Relaxed structures: P-4m2 InGaSb2(112) [zincblende (110)] on C2/m BaBiO3(111)

1 cell of InGaSb2(112) on 1 of BaBiO3(111), with [1-10] along [1-10]; the film is strained by −2.4% and −2.9% in the plane and +1.9% along its normal. The learned potential PET-MAD placed the film on the substrate, for up to three pairs of terminations. DFT then relaxed up to 6 Å on each side of the interface, with the rest of the substrate held and the rest of the film rigid, and the same atoms of each slab alone.

The interface (16 Ba, 16 Bi, 10 Ga, 10 In, 48 O and 20 Sb atoms), relaxed in r2SCAN+rVV10:
120
Lattice="6.1297 0 0 0.0374 8.7178 0 0 0 60.48" pbc="T T F"
O 1.427 4.092 6.941
O 4.74 4.223 7.136
Ba 6.054 2.254 8.058
Bi 3.014 4.151 8.158
Ba 0.032 6.036 8.169
Bi 3.045 8.529 8.221
O 3.19 2.045 8.466
O 2.83 6.242 8.545
O 4.965 8.451 9.008
O 1.217 3.911 9.662
O 4.282 4.214 10.033
O 1.943 8.624 10
O 0.09 6.272 11.031
Ba 2.95 2.059 11.243
Ba 2.949 6.283 11.246
Bi 6.07 8.513 11.18
Bi 6.023 4.182 11.272
O 5.821 2.095 11.447
O 1.617 4.171 12.477
O 4.225 8.228 12.618
O 4.783 4.508 12.944
O 1.262 8.565 13.085
O 3.197 1.941 14.062
Ba 6.014 1.996 14.293
Bi 2.973 4.204 14.32
Ba 6.062 6.412 14.346
Bi 2.992 8.563 14.32
O 2.749 6.466 14.577
O 4.723 8.56 15.555
O 1.164 3.9 15.696
O 1.721 0.18 16.021
O 4.33 4.237 16.162
O 0.173 6.331 17.14
Ba 3.001 2.084 17.423
Bi 6.06 4.235 17.397
Ba 2.99 6.386 17.371
Bi 6.079 8.594 17.397
O 5.818 2.139 17.654
O 1.661 4.233 18.632
O 4.269 8.29 18.773
O 4.827 4.57 19.098
O 1.306 8.627 19.239
O 3.241 2.003 20.217
Ba 6.058 2.058 20.448
Bi 3.017 4.266 20.474
Ba 6.106 6.474 20.501
Bi 3.036 8.625 20.474
O 2.793 6.528 20.732
O 4.767 8.622 21.709
O 1.208 3.962 21.851
O 1.765 0.242 22.175
O 4.374 4.299 22.317
O 0.217 6.393 23.294
Ba 3.034 6.447 23.526
Ba 3.045 2.146 23.578
Bi 6.104 4.297 23.552
Bi 6.123 8.656 23.552
O 5.862 2.201 23.809
O 1.705 4.295 24.787
O 4.314 8.351 24.928
O 4.871 4.632 25.253
O 1.35 8.689 25.394
O 3.051 2.063 26.352
Bi 3.104 4.284 26.634
Ba 6.125 6.63 26.553
Bi 3.059 8.673 26.608
Ba 0.012 2.132 26.655
O 2.921 6.562 26.739
O 4.646 0.169 27.92
O 1.679 0.053 28.299
O 4.689 3.723 28.404
O 1.528 4.133 28.381
O 5.62 6.383 29.032
Ba 3.03 6.56 29.418
Ba 3.078 1.971 29.513
Bi 6.097 4.445 29.802
Bi 6.108 8.455 29.962
O 0.639 1.892 30.744
O 4.065 8.536 31.033
O 1.049 6.971 31.152
Sb 3.26 4.45 32.348
In 1.482 2.275 32.598
Ga 1.783 6.612 32.799
Sb 3.246 0.046 32.864
In 4.562 4.331 34.796
Sb 0.128 6.545 34.843
Ga 4.855 0.045 34.958
Sb 0.189 2.188 35.049
Sb 3.222 0.054 37.072
Ga 1.718 2.204 37.214
In 1.636 6.523 37.174
Sb 3.267 4.303 37.268
Sb 0.175 2.234 39.373
Ga 4.746 4.344 39.459
Sb 0.191 6.448 39.548
In 4.734 8.706 39.462
In 1.641 2.132 41.746
Sb 3.249 4.378 41.657
Ga 1.691 6.488 41.743
Sb 3.265 8.592 41.831
Sb 0.193 6.522 43.941
In 4.715 4.277 44.03
Ga 4.765 8.632 44.027
Sb 0.172 2.018 44.115
Sb 3.267 8.667 46.225
Ga 1.672 2.059 46.311
In 1.659 6.421 46.314
Sb 3.246 4.162 46.399
Sb 0.174 2.093 48.509
Ga 4.746 4.203 48.595
In 4.733 8.565 48.598
Sb 0.19 6.307 48.683
Sb 3.205 4.25 50.746
Ga 1.647 6.362 50.935
Sb 3.217 8.478 50.928
In 1.543 2.016 50.992
Ga 5.22 8.511 52.607
In 5.19 4.213 52.664
Sb 0.517 6.464 53.357
Sb 0.273 1.89 53.55

The strained slab of P-4m2 InGaSb2(112) [zincblende (110)] alone (10 Ga, 10 In and 20 Sb atoms), relaxed in r2SCAN+rVV10:
40
Lattice="6.1297 0 0 0.0374 8.7178 0 0 0 34.56" pbc="T T F"
Sb 3.353 4.487 6.6
Sb 3.629 8.601 6.803
In 2.14 2.149 7.481
Ga 2.149 6.586 7.576
In 4.664 4.353 9.116
Ga 4.698 0.023 9.235
Sb 0.163 6.611 9.28
Sb 0.167 2.114 9.427
Sb 3.227 0.053 11.472
Ga 1.688 2.184 11.611
Sb 3.305 4.261 11.607
In 1.686 6.497 11.616
Sb 0.17 2.214 13.773
Ga 4.742 4.324 13.859
Sb 0.187 6.428 13.947
In 4.73 8.686 13.861
In 1.636 2.112 16.145
Sb 3.244 4.359 16.057
Ga 1.686 6.468 16.143
Sb 3.261 8.572 16.231
Sb 0.189 6.503 18.341
In 4.711 4.257 18.429
Ga 4.761 8.613 18.427
Sb 0.168 1.998 18.515
Sb 3.263 8.647 20.625
Ga 1.667 2.039 20.711
In 1.655 6.401 20.713
Sb 3.242 4.143 20.799
Sb 0.17 2.073 22.909
Ga 4.742 4.183 22.995
In 4.729 8.545 22.997
Sb 0.186 6.287 23.083
Sb 3.201 4.23 25.146
Ga 1.642 6.342 25.334
Sb 3.213 8.458 25.328
In 1.538 1.996 25.392
Ga 5.215 8.492 27.006
In 5.185 4.194 27.064
Sb 0.513 6.444 27.757
Sb 0.269 1.87 27.949

The interface (16 Ba, 16 Bi, 10 Ga, 10 In, 48 O and 20 Sb atoms), relaxed in r2SCAN+rVV10:
120
Lattice="6.1297 0 0 0.0374 8.7178 0 0 0 60.48" pbc="T T F"
O 5.198 4.206 7.107
O 1.384 8.537 7.052
Bi 3.339 4.167 7.94
Ba 0.077 1.999 8.01
O 3.271 1.897 8.14
Ba 0.174 6.297 8.099
Bi 3.009 8.537 8.246
O 3.076 6.429 8.302
O 4.96 8.492 9.037
O 1.153 3.945 9.507
O 4.202 4.19 9.929
O 1.972 8.65 10.026
O 0.086 6.284 10.935
Bi 6.025 4.185 11.123
Bi 6.055 8.528 11.149
Ba 2.96 2.105 11.161
Ba 2.962 6.267 11.154
O 5.798 2.1 11.368
O 1.617 4.171 12.371
O 4.225 8.228 12.512
O 4.783 4.508 12.837
O 1.262 8.565 12.978
O 3.197 1.941 13.956
Ba 6.014 1.996 14.187
Bi 2.973 4.204 14.213
Ba 6.062 6.412 14.24
Bi 2.992 8.563 14.213
O 2.749 6.466 14.471
O 4.723 8.56 15.448
O 1.164 3.9 15.589
O 1.721 0.18 15.915
O 4.33 4.237 16.056
O 0.173 6.331 17.033
Ba 3.001 2.084 17.317
Bi 6.06 4.235 17.291
Ba 2.99 6.386 17.265
Bi 6.079 8.594 17.291
O 5.818 2.139 17.548
O 1.661 4.233 18.526
O 4.269 8.29 18.667
O 4.827 4.57 18.992
O 1.306 8.627 19.133
O 3.241 2.003 20.111
Ba 6.058 2.058 20.342
Bi 3.017 4.266 20.368
Ba 6.106 6.474 20.394
Bi 3.036 8.625 20.368
O 2.793 6.528 20.625
O 4.767 8.622 21.603
O 1.208 3.962 21.744
O 1.765 0.242 22.069
O 4.374 4.299 22.211
O 0.217 6.393 23.188
Bi 6.104 4.297 23.445
Ba 3.034 6.447 23.419
Bi 6.123 8.656 23.445
Ba 3.045 2.146 23.471
O 5.862 2.201 23.703
O 1.705 4.295 24.68
O 4.314 8.351 24.822
O 4.871 4.632 25.147
O 1.35 8.689 25.288
O 3.37 2.058 26.249
Ba 0.033 6.562 26.413
Ba 6.126 2.101 26.497
Bi 3.096 4.305 26.534
Bi 3.087 8.692 26.535
O 2.956 6.586 26.711
O 4.805 8.698 27.978
O 1.324 3.746 28.07
O 1.813 0.355 28.185
O 4.464 4.283 28.297
O 0.544 6.461 28.916
Ba 3.165 6.513 29.485
Ba 3.103 2.272 29.605
Bi 0.076 4.454 29.601
Bi 0.079 8.528 29.633
O 5.549 2.047 30.435
O 2.305 4.494 30.894
O 5.044 7.295 31.107
Sb 1.982 0.018 32.424
In 0.092 2.077 32.431
Sb 1.318 4.625 32.625
Ga 6.123 7.011 32.572
In 3.161 4.486 34.742
Ga 3.031 0.136 34.838
Sb 4.682 2.174 34.798
Sb 4.681 6.794 34.771
Sb 1.553 0.193 37.009
Ga 0.021 2.317 37.03
Sb 1.669 4.372 37.118
In 0.066 6.614 37.087
In 3.075 0.106 39.341
Sb 4.683 2.352 39.252
Ga 3.125 4.462 39.338
Sb 4.699 6.566 39.426
Sb 1.627 4.496 41.536
In 0.019 2.25 41.625
Ga 0.069 6.606 41.622
Sb 1.643 8.71 41.71
Sb 4.701 6.641 43.82
Ga 3.106 0.033 43.906
In 3.093 4.394 43.909
Sb 4.68 2.136 43.994
Sb 1.608 0.067 46.104
Ga 0.05 2.177 46.19
In 0.037 6.539 46.193
Sb 1.624 4.28 46.278
Sb 4.682 2.211 48.388
Ga 3.124 4.321 48.474
In 3.111 8.683 48.477
Sb 4.698 6.425 48.562
Sb 1.583 4.368 50.625
Ga 6.154 6.48 50.814
Sb 1.596 8.596 50.807
In 6.051 2.134 50.871
In 3.568 4.332 52.543
Ga 3.598 8.629 52.486
Sb 5.025 6.582 53.236
Sb 4.781 2.008 53.429
